Relaxed crystal structures

Cd2SnF6 (P-31m), relaxed in r2SCAN+rVV10:
{"group": "P-31m", "cell": {"a": 5.912, "c": 4.664}, "sites": [["Cd", "2c", "1/3", "2/3", 0], ["Sn", "1b", 0, 0, 0.5], ["F", "6k", 0.3449, 0, 0.2385]]}

Hg2CdF6 (I4/mmm), relaxed in r2SCAN+rVV10:
{"group": "I4/mmm", "cell": {"a": 3.862, "c": 16.458}, "sites": [["Cd", "2a", 0, 0, 0], ["Hg", "4e", 0, 0, 0.3348], ["F", "8g", 0, 0.5, 0.08], ["F", "4d", 0, 0.5, 0.25]]}

CaHg2F6 (I4/mmm), relaxed in r2SCAN+rVV10:
{"group": "I4/mmm", "cell": {"a": 3.879, "c": 16.507}, "sites": [["Ca", "2a", 0, 0, 0], ["Hg", "4e", 0, 0, 0.3341], ["F", "8g", 0, 0.5, 0.0807], ["F", "4d", 0, 0.5, 0.25]]}

K2PbF6 (P-3m1), relaxed in r2SCAN+rVV10:
{"group": "P-3m1", "cell": {"a": 5.965, "c": 4.497}, "sites": [["K", "2d", "1/3", "2/3", 0.7149], ["Pb", "1a", 0, 0, 0], ["F", "6i", 0.1707, -0.1707, 0.2415]]}

HgCd2F6 (I4/mmm), relaxed in r2SCAN+rVV10:
{"group": "I4/mmm", "cell": {"a": 3.826, "c": 16.3}, "sites": [["Hg", "2a", 0, 0, 0], ["Cd", "4e", 0, 0, 0.3317], ["F", "8g", 0, 0.5, 0.0869], ["F", "4d", 0, 0.5, 0.25]]}
